Relaxed surfaces of AlAs3Si2Cu2Se2 (Imm2)

Miller indices refer to the conventional cell with roughly a = 3.9 Å, b = 19.6 Å, c = 5.5 Å. A slab's termination, or an adsorbate's site, needn't be the most stable one. Unless it was free, the lattice is the bulk crystal's, which may come from another functional.

A (010) slab (2 Al, 6 As, 4 Cu, 4 Se and 4 Si atoms), relaxed in r2SCAN:
20
Lattice="3.8781 0 0 0 5.6115 0 0 0 31.6019" pbc="T T F"
Se 1.939 1.606 7.019
Cu 0 0.434 7.581
Si 1.939 2.762 8.945
As 0 4.165 8.898
As 1.939 1.396 10.943
Al 0 5.487 10.956
Si 1.939 2.785 12.916
As 0 4.2 13.032
Cu 0 0.114 14.838
Se 1.939 1.513 14.797
Cu 1.939 2.92 16.764
Se 0 4.319 16.805
As 1.939 1.394 18.57
Si 0 5.591 18.685
Al 1.939 2.682 20.646
As 0 4.202 20.659
As 1.939 1.359 22.703
Si 0 5.568 22.657
Cu 1.939 3.24 24.021
Se 0 4.411 24.583
